Relaxed surfaces of FeCoB3 (Cmcm)

Miller indices refer to the conventional cell with roughly a = 2.9 Å, b = 17.1 Å, c = 3.0 Å. A slab's termination, or an adsorbate's site, needn't be the most stable one. Unless it was free, the lattice is the bulk crystal's, which may come from another functional.

A (131) slab (36 B, 12 Co and 12 Fe atoms, net moment 30.7 μB), relaxed in r2SCAN:
60
Lattice="4.2206 0 0 -1.0271 9.2396 0 0 0 24.888" pbc="T T F"
B 2.634 1.617 7.25
B 1.533 4.52 7.185
Co -0.393 4.85 7.4
B 2.731 8.043 7.352
B 3.744 0.437 7.525
B 2.629 3.241 7.534
Fe 0.59 2.429 7.561
Fe 0.627 8.909 7.665
Co 1.666 6.39 7.844
B -0.43 6.811 7.771
B 3.66 3.762 9.038
B 0.486 0.895 9.072
B 0.539 7.385 9.219
Co 1.604 4.174 9.252
Fe 2.622 1.729 9.453
Fe 2.675 8.212 9.603
B 0.516 2.501 9.741
Co -0.52 5.732 9.76
B 0.526 8.995 9.837
B 1.593 6.107 9.901
B 2.61 0.22 11.111
B 1.565 3.086 11.054
Co 3.687 3.49 11.175
B 2.644 6.676 11.214
Fe 0.516 1.033 11.411
Fe 0.532 7.468 11.499
B 2.635 1.82 11.704
Co 1.577 5.006 11.731
B 2.643 8.287 11.809
B -0.529 5.4 11.865
B 3.685 2.394 13.023
B -0.514 8.747 13.079
Co 1.579 2.788 13.157
B 0.521 5.974 13.184
Fe 2.624 0.325 13.389
Fe 2.64 6.761 13.477
B 0.512 1.118 13.674
Co 3.69 4.303 13.713
B 1.591 4.708 13.834
B 0.546 7.574 13.777
B 1.563 1.686 14.987
Co 3.677 2.061 15.128
B 2.64 5.293 15.147
B 1.603 8.038 15.051
Fe -0.546 8.821 15.285
Fe 0.534 6.064 15.435
Co 1.552 3.62 15.636
B 2.617 0.408 15.669
B 2.67 6.899 15.816
B 3.716 4.032 15.85
Co 1.49 1.404 17.044
B 3.586 0.983 17.117
Fe 1.502 8.124 17.223
Fe 2.566 5.365 17.327
B 0.527 4.552 17.354
B -0.588 7.357 17.363
Co 3.549 2.944 17.488
B -0.602 8.991 17.536
B 0.523 6.177 17.638
B 1.623 3.274 17.703

A (111) slab (36 B, 12 Co and 12 Fe atoms, net moment 30.6 μB), relaxed in r2SCAN with the first 23 atoms held:
60
Lattice="4.2206 0 0 1.0645 8.7444 0 0 0 26.2801" pbc="T T F"
B 4.744 8.125 10.831
B 3.679 2.907 11.26
Co 1.569 3.324 11.31
Co 3.679 4.911 11.503
B 1.569 5.328 11.554
B 0.504 0.11 11.983
Fe 2.614 0.981 12.088
B 0.504 1.808 12.189
B 2.614 6.173 12.719
Fe 4.725 7 12.82
B 2.614 7.87 12.926
B 1.55 2.653 13.354
Co 3.66 3.07 13.405
Co 1.55 4.656 13.598
B 3.66 5.073 13.649
B 3.66 8.6 14.077
Fe 0.485 0.726 14.183
B 2.596 1.553 14.284
B 4.706 5.918 14.814
Fe 2.596 6.745 14.915
B 4.706 7.616 15.021
B 3.642 2.398 15.449
Co 1.531 2.815 15.5
B 3.617 3.431 7.186
Co 1.646 3.813 7.312
B 1.537 5.758 7.448
Co 3.782 5.353 7.497
B 0.502 2.263 7.792
B 0.494 0.618 7.883
Fe 2.678 1.52 8.018
B 2.652 6.68 8.418
B 2.696 8.371 8.547
Fe 4.826 7.526 8.636
B 1.552 3.105 9.157
Co 3.725 3.537 9.295
Co 1.586 5.172 9.465
B 3.671 5.583 9.477
B 2.622 0.342 9.845
Fe 0.541 1.208 10.017
B 2.629 2.046 10.131
B 4.747 6.434 10.629
Fe 2.643 7.278 10.689
Co 3.647 4.414 15.693
B 1.549 4.835 15.747
B 1.561 8.355 16.139
Fe 2.56 0.442 16.198
B 0.484 1.311 16.388
B 2.642 5.696 16.884
Fe 4.732 6.562 16.907
B 2.654 7.429 17.097
Co 3.589 2.557 17.524
B 1.485 2.155 17.641
Co 1.513 4.186 17.706
B 3.635 4.549 17.951
Fe 0.439 0.145 18.242
B 2.548 1.058 18.355
B 3.634 8.184 18.632
Fe 2.607 6.312 18.841
B 4.733 5.46 18.881
B 4.75 7.071 19.125

A (101) slab (60 B, 20 Co and 20 Fe atoms, net moment 47.8 μB), relaxed in r2SCAN with the first 30 atoms held:
100
Lattice="4.2206 0 0 0 17.361 0 0 0 24.6911" pbc="T T F"
B 1.55 3.121 11.29
Co 3.66 3.541 11.29
Co 1.55 5.14 11.29
B 3.66 5.56 11.29
B 3.66 9.112 11.29
Fe 1.55 9.989 11.29
B 3.66 10.822 11.29
B 1.55 15.219 11.29
Fe 3.66 16.052 11.29
B 1.55 16.929 11.29
B 2.596 0.432 12.346
Fe 0.485 1.309 12.346
B 2.596 2.142 12.346
B 0.485 6.539 12.346
Fe 2.596 7.372 12.346
B 0.485 8.249 12.346
B 0.485 11.801 12.346
Co 2.596 12.221 12.346
Co 0.485 13.82 12.346
B 2.596 14.24 12.346
B 3.642 3.121 13.401
Co 1.531 3.541 13.401
Co 3.642 5.14 13.401
B 1.531 5.56 13.401
B 1.531 9.112 13.401
Fe 3.642 9.989 13.401
B 1.531 10.822 13.401
B 3.642 15.219 13.401
Fe 1.531 16.052 13.401
B 3.642 16.929 13.401
B 1.51 15.236 7.205
B 1.494 16.865 7.173
Fe 3.626 16.076 7.351
B 2.614 0.559 7.773
B 2.618 14.218 8.006
B 2.647 2.128 8.246
B 0.486 6.542 8.239
B 0.459 8.175 8.187
B 0.428 11.846 8.219
Co 0.514 13.823 8.236
Fe 0.528 1.213 8.258
Co 2.702 12.241 8.311
Fe 2.627 7.371 8.384
B 1.58 9.121 8.971
B 3.709 3.135 9.08
B 1.58 5.536 9.064
B 1.549 10.814 9.062
Co 1.606 3.513 9.249
Fe 3.715 9.933 9.184
B 3.611 15.234 9.222
B 3.605 16.98 9.198
Co 3.703 5.151 9.267
Fe 1.516 16.1 9.312
B 0.483 2.149 10.231
B 2.571 11.78 10.235
B 0.482 14.251 10.246
B 0.468 0.431 10.271
Fe 2.628 1.255 10.327
B 2.576 6.541 10.266
Fe 0.499 7.421 10.343
B 2.573 8.287 10.261
Co 0.493 12.21 10.269
Co 2.593 13.841 10.261
Fe 2.572 1.276 14.405
B 0.479 2.131 14.412
B 2.582 6.543 14.44
Fe 0.48 7.393 14.44
B 2.591 11.796 14.44
Co 0.482 12.2 14.434
Co 2.578 13.83 14.415
B 0.485 0.406 14.486
B 2.604 8.24 14.467
B 0.502 14.252 14.451
Co 3.603 3.517 15.419
Fe 1.53 9.946 15.395
B 1.558 3.068 15.509
Co 1.52 5.157 15.453
B 3.668 5.581 15.491
B 3.676 9.079 15.494
B 3.663 10.827 15.479
Fe 3.555 16.096 15.493
B 1.515 15.217 15.624
B 1.477 16.908 15.687
Fe 0.447 1.363 16.437
Co 0.356 13.808 16.383
B 2.616 0.452 16.469
Co 2.535 12.229 16.461
B 2.636 14.199 16.473
Fe 2.545 7.408 16.562
B 0.479 6.546 16.666
B 0.435 11.84 16.699
B 2.621 2.074 16.754
B 0.455 8.239 16.78
Co 1.482 3.555 17.427
Co 3.57 5.104 17.425
Fe 3.624 9.999 17.362
B 3.726 3.161 17.498
B 1.591 5.503 17.518
B 1.542 10.831 17.505
B 1.567 9.196 17.554

A (150) slab (30 B, 10 Co and 10 Fe atoms, net moment 23.7 μB), relaxed in r2SCAN:
50
Lattice="2.9712 0 0 0 11.4679 0 0 0 25.3953" pbc="T T F"
B 2.228 9.804 7.412
Co 2.228 0.414 7.498
B 0.743 10.514 7.472
B 0.743 6.3 8.022
B 2.228 6.957 8.138
Fe 0.743 8.486 8.181
B 2.228 2.488 8.455
B 0.743 3.284 8.735
Fe 2.228 4.822 8.703
Co 0.743 1.306 9.216
Co 2.228 10.319 9.477
B 2.228 8.248 9.616
B 0.743 4.476 10.163
B 0.743 9.073 10.226
Fe 0.743 6.745 10.277
B 2.228 0.552 10.631
Fe 2.228 2.94 10.812
B 2.228 5.153 10.762
B 0.743 1.304 11.261
Co 0.743 10.744 11.518
Co 2.228 8.543 11.616
B 2.228 6.491 11.87
B 0.743 2.6 12.401
Fe 0.743 4.853 12.408
B 0.743 7.238 12.486
B 2.228 10.106 12.91
Fe 2.228 1.024 12.987
B 2.228 3.277 12.994
B 0.743 10.854 13.526
Co 0.743 8.802 13.779
Co 2.228 6.6 13.877
B 2.228 4.573 14.134
B 0.743 0.723 14.633
Fe 0.743 2.936 14.583
B 0.743 5.325 14.764
Fe 2.228 10.6 15.118
B 2.228 1.4 15.232
B 2.228 8.271 15.169
B 0.743 9.096 15.78
Co 0.743 7.025 15.919
Co 2.228 4.57 16.179
Fe 0.743 1.054 16.692
B 2.228 2.593 16.66
B 0.743 3.388 16.94
Fe 2.228 8.858 17.214
B 0.743 10.388 17.257
B 2.228 11.044 17.373
Co 0.743 5.463 17.897
B 2.228 6.83 17.923
B 0.743 7.541 17.983
